Relaxed point defects in Ca3Bi2Pd15 (P63/mmc)

Each is one defect in a periodic cell, named by the atoms that it adds and removes. Nearby atoms may have rearranged, and its site needn't be the most stable one. Unless it was free, the lattice is the bulk crystal's, which may come from another functional.

One interstitial H atom (Bi4Ca6HPd30), relaxed in r2SCAN with the lattice free:
41
Lattice="2.8945 5.0133 0 2.8945 -5.0133 0 0 0 -23.7705" pbc="T T T"
Pd 1.46 0.842 -22.647
Pd 4.334 0.842 -22.647
Pd 2.897 3.33 -22.647
Bi 2.897 -1.671 -22.453
Pd 2.897 0.031 -20.257
Pd 1.476 2.491 -20.257
Pd 4.317 2.491 -20.257
Ca 0.002 0 -20.201
Pd 2.897 -3.215 -17.831
Pd 1.559 -0.899 -17.831
Pd 4.234 -0.899 -17.831
H 0.002 0 -17.831
Ca 2.897 1.671 -17.831
Ca 0.002 0 -15.461
Pd 2.897 0.031 -15.404
Pd 1.476 2.491 -15.404
Pd 4.317 2.491 -15.404
Bi 2.897 -1.671 -13.208
Pd 1.46 0.842 -13.014
Pd 4.334 0.842 -13.014
Pd 2.897 3.33 -13.014
Pd 2.897 -3.329 -10.727
Pd 1.461 -0.842 -10.727
Pd 4.332 -0.842 -10.727
Bi 2.897 1.671 -10.559
Pd 1.473 -2.493 -8.354
Pd 4.321 -2.493 -8.354
Pd 2.897 -0.027 -8.354
Ca 0.002 0 -8.259
Ca 2.897 -1.671 -5.945
Pd 1.53 0.882 -5.945
Pd 4.263 0.882 -5.945
Pd 2.897 3.249 -5.945
Ca 0.002 0 -3.632
Pd 1.473 -2.493 -3.536
Pd 4.321 -2.493 -3.536
Pd 2.897 -0.027 -3.536
Bi 2.897 1.671 -1.332
Pd 2.897 -3.329 -1.163
Pd 1.461 -0.842 -1.163
Pd 4.332 -0.842 -1.163
